Relaxed structures: Te2SeSO8

Biaxial strain was applied to Te2SeSO8 in the (010) plane. Positive strain is tensile. Indices refer to the conventional cell of the ordered crystal (Cm). The atoms and the rest of the lattice relaxed, so that the only stress is the imposed one.

Te2SeSO8 (Cm), relaxed in r2SCAN (doubtful: two programs disagree under PBEsol):
{"group": "Cm", "cell": {"a": 13.056, "b": 6.665, "c": 4.467, "beta": 108.35}, "sites": [["O", "2a", 0.048, 0.5, 0.1783], ["O", "2a", 0.2512, 0, 0.3355], ["O", "2a", 0.2526, 0.5, 0.3094], ["O", "2a", 0.4519, 0, 0.5901], ["O", "4b", 0.1128, 0.1871, 0.8507], ["O", "4b", 0.3904, 0.3229, 0.1421], ["S", "2a", 0.3726, 0.5, 0.3509], ["Se", "2a", 0.1185, 0, 0.121], ["Te", "2a", 0.1114, 0.5, 0.848], ["Te", "2a", 0.3873, 0, 0.1464]]}

Te2SeSO8 (Cm), +1% biaxial strain in the (010) plane, relaxed in r2SCAN:
{"group": "Cm", "cell": {"a": 13.188, "b": 6.659, "c": 4.513, "beta": 108.35}, "sites": [["O", "2a", 0.0475, 0.5, 0.1755], ["O", "2a", 0.2517, 0.5, 0.3015], ["O", "2a", 0.2522, 0, 0.3314], ["O", "2a", 0.4523, 0, 0.5881], ["O", "4b", 0.1128, 0.1871, 0.8543], ["O", "4b", 0.3904, 0.3229, 0.1448], ["S", "2a", 0.3709, 0.5, 0.3488], ["Se", "2a", 0.1204, 0, 0.1236], ["Te", "2a", 0.1102, 0.5, 0.8489], ["Te", "2a", 0.3884, 0, 0.1492]]}

Te2SeSO8 (Cm), +1% biaxial strain in the (010) plane, relaxed in PBEsol:
{"group": "Cm", "cell": {"a": 13.204, "b": 6.69, "c": 4.416, "beta": 107.77}, "sites": [["O", "2a", 0.0495, 0.5, 0.1927], ["O", "2a", 0.2516, 0.5, 0.303], ["O", "2a", 0.2518, 0, 0.3362], ["O", "2a", 0.4501, 0, 0.6024], ["O", "4b", 0.1131, 0.187, 0.8459], ["O", "4b", 0.3905, 0.3231, 0.1362], ["S", "2a", 0.371, 0.5, 0.3467], ["Se", "2a", 0.12, 0, 0.1227], ["Te", "2a", 0.1102, 0.5, 0.8477], ["Te", "2a", 0.3885, 0, 0.1498]]}

Te2SeSO8 (Cm), +2% biaxial strain in the (010) plane, relaxed in r2SCAN:
{"group": "Cm", "cell": {"a": 13.318, "b": 6.654, "c": 4.557, "beta": 108.35}, "sites": [["O", "2a", 0.0471, 0.5, 0.1727], ["O", "2a", 0.2507, 0.5, 0.294], ["O", "2a", 0.2533, 0, 0.3273], ["O", "2a", 0.4526, 0, 0.5862], ["O", "4b", 0.1129, 0.187, 0.8579], ["O", "4b", 0.3902, 0.3229, 0.1473], ["S", "2a", 0.3692, 0.5, 0.3467], ["Se", "2a", 0.1223, 0, 0.1259], ["Te", "2a", 0.1091, 0.5, 0.8498], ["Te", "2a", 0.3894, 0, 0.1521]]}

Te2SeSO8 (Cm), +2% biaxial strain in the (010) plane, relaxed in PBEsol:
{"group": "Cm", "cell": {"a": 13.335, "b": 6.686, "c": 4.46, "beta": 107.77}, "sites": [["O", "2a", 0.0491, 0.5, 0.1901], ["O", "2a", 0.2506, 0.5, 0.295], ["O", "2a", 0.2529, 0, 0.3318], ["O", "2a", 0.4504, 0, 0.6005], ["O", "4b", 0.1132, 0.187, 0.8495], ["O", "4b", 0.3903, 0.3231, 0.1387], ["S", "2a", 0.3692, 0.5, 0.3444], ["Se", "2a", 0.122, 0, 0.1249], ["Te", "2a", 0.1091, 0.5, 0.849], ["Te", "2a", 0.3896, 0, 0.153]]}

Te2SeSO8 (Cm), +3% biaxial strain in the (010) plane, relaxed in r2SCAN (doubtful: two programs disagree under PBEsol):
{"group": "Cm", "cell": {"a": 13.449, "b": 6.649, "c": 4.602, "beta": 108.35}, "sites": [["O", "2a", 0.0466, 0.5, 0.17], ["O", "2a", 0.2499, 0.5, 0.287], ["O", "2a", 0.2543, 0, 0.3233], ["O", "2a", 0.453, 0, 0.5843], ["O", "4b", 0.1132, 0.187, 0.8614], ["O", "4b", 0.3899, 0.3229, 0.1496], ["S", "2a", 0.3675, 0.5, 0.3446], ["Se", "2a", 0.1242, 0, 0.1281], ["Te", "2a", 0.108, 0.5, 0.8509], ["Te", "2a", 0.3903, 0, 0.1549]]}

Te2SeSO8 (Cm), +3% biaxial strain in the (010) plane, relaxed in PBEsol (doubtful: two programs disagree under PBEsol):
{"group": "Cm", "cell": {"a": 13.465, "b": 6.682, "c": 4.504, "beta": 107.77}, "sites": [["O", "2a", 0.0487, 0.5, 0.1876], ["O", "2a", 0.2495, 0.5, 0.2875], ["O", "2a", 0.2541, 0, 0.3276], ["O", "2a", 0.4508, 0, 0.5986], ["O", "4b", 0.1135, 0.187, 0.8531], ["O", "4b", 0.3898, 0.323, 0.1409], ["S", "2a", 0.3674, 0.5, 0.342], ["Se", "2a", 0.1241, 0, 0.127], ["Te", "2a", 0.1081, 0.5, 0.8505], ["Te", "2a", 0.3906, 0, 0.1562]]}

Te2SeSO8 (Cm), +3% biaxial strain in the (010) plane, other dimensions held, relaxed in r2SCAN:
{"group": "Cm", "cell": {"a": 13.449, "b": 6.665, "c": 4.602, "beta": 108.35}, "sites": [["O", "2a", 0.0467, 0.5, 0.1706], ["O", "2a", 0.2498, 0.5, 0.2869], ["O", "2a", 0.2543, 0, 0.323], ["O", "2a", 0.453, 0, 0.5848], ["O", "4b", 0.1133, 0.1871, 0.8613], ["O", "4b", 0.3897, 0.323, 0.1492], ["S", "2a", 0.3675, 0.5, 0.3439], ["Se", "2a", 0.1242, 0, 0.127], ["Te", "2a", 0.1082, 0.5, 0.8521], ["Te", "2a", 0.3902, 0, 0.1557]]}

Te2SeSO8 (Cm), +3% biaxial strain in the (010) plane, other dimensions held, relaxed in PBEsol:
{"group": "Cm", "cell": {"a": 13.465, "b": 6.695, "c": 4.504, "beta": 107.77}, "sites": [["O", "2a", 0.0488, 0.5, 0.1881], ["O", "2a", 0.2495, 0.5, 0.2876], ["O", "2a", 0.2541, 0, 0.3272], ["O", "2a", 0.4508, 0, 0.5991], ["O", "4b", 0.1136, 0.1871, 0.853], ["O", "4b", 0.3897, 0.3231, 0.1407], ["S", "2a", 0.3674, 0.5, 0.3415], ["Se", "2a", 0.124, 0, 0.1261], ["Te", "2a", 0.1082, 0.5, 0.8514], ["Te", "2a", 0.3906, 0, 0.1569]]}
